Relaxed point defects in Be4TeSe3 (R3m)

Each is one defect in a periodic cell, named by the atoms that it adds and removes. Nearby atoms may have rearranged, and its site needn't be the most stable one. Unless it was free, the lattice is the bulk crystal's, which may come from another functional.

One interstitial H atom (Be28HSe21Te7, charge +1), relaxed in r2SCAN+rVV10:
57
Lattice="-9.331 3.2323 0 -1.8662 9.697 0 -1.8662 -1.0774 -12.1812" pbc="T T T"
Be -11.181 2.204 -12.151
Be -11.234 8.684 -12.143
Be -7.455 8.689 -12.149
Se -7.454 2.141 -10.003
Se -3.725 2.134 -10.005
Se -9.318 5.371 -10.007
Se -5.579 5.366 -10.001
Se -11.188 8.61 -9.973
Se -7.451 8.59 -9.992
Se -3.722 8.609 -9.975
Be -3.723 -0.004 -9.277
Be -9.32 3.223 -9.282
Be -5.592 3.214 -9.288
Be -11.197 6.441 -9.292
Be -7.458 6.428 -9.288
Be -3.736 6.452 -9.273
Be -9.331 9.696 -9.285
Se -9.315 3.219 -7.061
Se -5.585 3.219 -7.064
Se -1.857 3.216 -7.069
Se -7.452 6.447 -7.065
Se -3.722 6.451 -7.055
Se -9.316 9.68 -7.068
Se -5.59 9.685 -7.057
Be -5.599 1.07 -6.365
Be -1.86 1.066 -6.366
Be -7.457 4.296 -6.357
Be -3.728 4.296 -6.356
Be -9.328 7.524 -6.372
Be -5.596 7.531 -6.364
Be -11.19 10.761 -6.369
Se -1.853 1.063 -4.127
Se -7.449 4.298 -4.119
Se -3.717 4.294 -4.117
Se -9.319 7.52 -4.134
Se -5.588 7.529 -4.119
Se -11.179 10.755 -4.133
Se -7.46 10.768 -4.127
Be -7.47 8.614 -3.49
Be -3.717 8.606 -3.485
Be -7.469 2.148 -3.438
Be -3.729 2.137 -3.447
Be -9.322 5.367 -3.434
Be -5.59 5.369 -3.425
Be -1.854 5.371 -3.442
Te -3.747 2.147 -0.995
Te -9.333 5.379 -0.982
Te -5.57 5.374 -0.978
Te -1.802 5.351 -0.986
Te -7.544 8.596 -1.006
Te -3.628 8.555 -1.004
Te -9.362 11.855 -0.979
H -5.607 8.6 -0.903
Be -5.616 3.226 -0.022
Be -1.875 3.209 -0.024
Be -7.464 6.426 -0.026
Be -3.691 6.414 -0.015

One interstitial H atom (Be28HSe21Te7, charge -1), loosely relaxed in r2SCAN+rVV10:
57
Lattice="-9.331 3.2323 0 -1.8662 9.697 0 -1.8662 -1.0774 -12.1812" pbc="T T T"
Se -7.447 2.143 -9.984
Se -3.721 2.144 -9.995
Se -9.33 5.38 -10.015
Se -5.595 5.377 -10.001
Se -11.178 8.626 -9.992
Se -7.445 8.605 -10.01
Se -3.723 8.615 -9.997
Be -3.737 -0.011 -9.273
Be -9.327 3.224 -9.289
Be -5.598 3.229 -9.278
Be -11.201 6.478 -9.293
Be -7.471 6.46 -9.298
Be -3.736 6.461 -9.293
Be -9.296 9.679 -9.227
Se -9.328 3.309 -7.073
Se -1.879 3.286 -7.073
Se -7.503 6.45 -7.076
Se -3.814 6.421 -7.075
Se -5.592 9.7 -7.054
Se -5.599 3.221 -7.049
Se -9.311 9.694 -7.047
Be -1.869 1.156 -6.362
Be -5.673 7.508 -6.36
Be -9.331 7.594 -6.365
Be -7.488 10.731 -6.369
Be -7.46 4.313 -6.343
Be -3.758 4.31 -6.333
Be -11.837 11.137 -6.022
H -3.634 8.564 -5.465
Se -1.841 1.164 -4.124
Se -7.453 4.283 -4.104
Se -3.725 4.315 -4.091
Se -9.31 7.519 -4.108
Se -5.672 7.491 -4.121
Se -7.413 10.767 -4.107
Be -3.683 8.592 -4.024
Se -11.059 10.699 -4.012
Be -7.396 2.143 -3.376
Be -3.713 2.16 -3.39
Be -1.836 5.339 -3.379
Be -9.312 5.388 -3.394
Be -5.612 5.373 -3.394
Be -7.472 8.619 -3.389
Te -9.317 5.367 -0.951
Te -5.573 5.38 -0.956
Te -7.445 8.618 -0.953
Te -3.721 8.603 -1.038
Te -3.721 2.141 -0.949
Te -1.859 5.372 -0.941
Te -9.309 11.846 -0.935
Be -5.586 3.23 -0.01
Be -1.861 3.222 -0.024
Be -7.46 6.457 -0.044
Be -3.726 6.504 -0.039
Be -9.324 9.688 -0.022
Be -5.546 9.663 -0.038
Be -1.903 9.659 -0.039

One interstitial H atom (Be28HSe21Te7, atomic moments summing to 0.6 μB), loosely relaxed in r2SCAN+rVV10:
57
Lattice="-9.331 3.2323 0 -1.8662 9.697 0 -1.8662 -1.0774 -12.1812" pbc="T T T"
Be -9.171 5.481 -12.171
H -7.892 6.265 -11.803
Se -7.462 2.154 -10.036
Se -3.73 2.157 -10.029
Se -9.359 5.364 -9.955
Se -5.596 5.382 -10.04
Se -11.187 8.62 -10.028
Se -7.465 8.62 -10.041
Se -3.73 8.614 -10.031
Be -3.739 0.002 -9.325
Be -9.343 3.212 -9.303
Be -5.603 3.234 -9.326
Be -11.218 6.467 -9.304
Be -7.479 6.458 -9.322
Be -3.737 6.463 -9.326
Be -9.327 9.701 -9.317
Se -9.322 3.225 -7.076
Se -5.586 3.241 -7.094
Se -1.86 3.237 -7.08
Se -7.447 6.472 -7.079
Se -3.722 6.466 -7.093
Se -9.318 9.701 -7.084
Se -5.582 9.705 -7.091
Be -5.591 1.09 -6.385
Be -1.858 1.084 -6.362
Be -7.463 4.316 -6.378
Be -3.728 4.317 -6.375
Be -9.327 7.545 -6.376
Be -5.59 7.552 -6.377
Be -11.194 10.773 -6.368
Se -7.445 10.793 -4.152
Se -1.838 1.092 -4.125
Se -7.448 4.315 -4.146
Se -3.711 4.317 -4.145
Se -9.313 7.551 -4.145
Se -5.58 7.551 -4.145
Se -11.179 10.78 -4.136
Be -5.589 5.39 -3.469
Be -7.458 8.637 -3.478
Be -7.454 2.164 -3.438
Be -3.716 2.166 -3.436
Be -9.305 5.407 -3.416
Be -1.853 5.398 -3.436
Be -3.721 8.633 -3.439
Te -3.676 2.184 -1
Te -9.241 5.436 -0.97
Te -5.535 5.355 -1.043
Te -1.837 5.399 -1
Te -3.702 8.641 -1.006
Te -7.467 8.7 -1.045
Te -9.312 11.867 -0.997
Be -5.574 3.227 -0.067
Be -9.311 3.269 -0.063
Be -1.814 3.251 -0.062
Be -3.715 6.476 -0.078
Be -9.34 9.72 -0.055
Be -5.586 9.722 -0.079
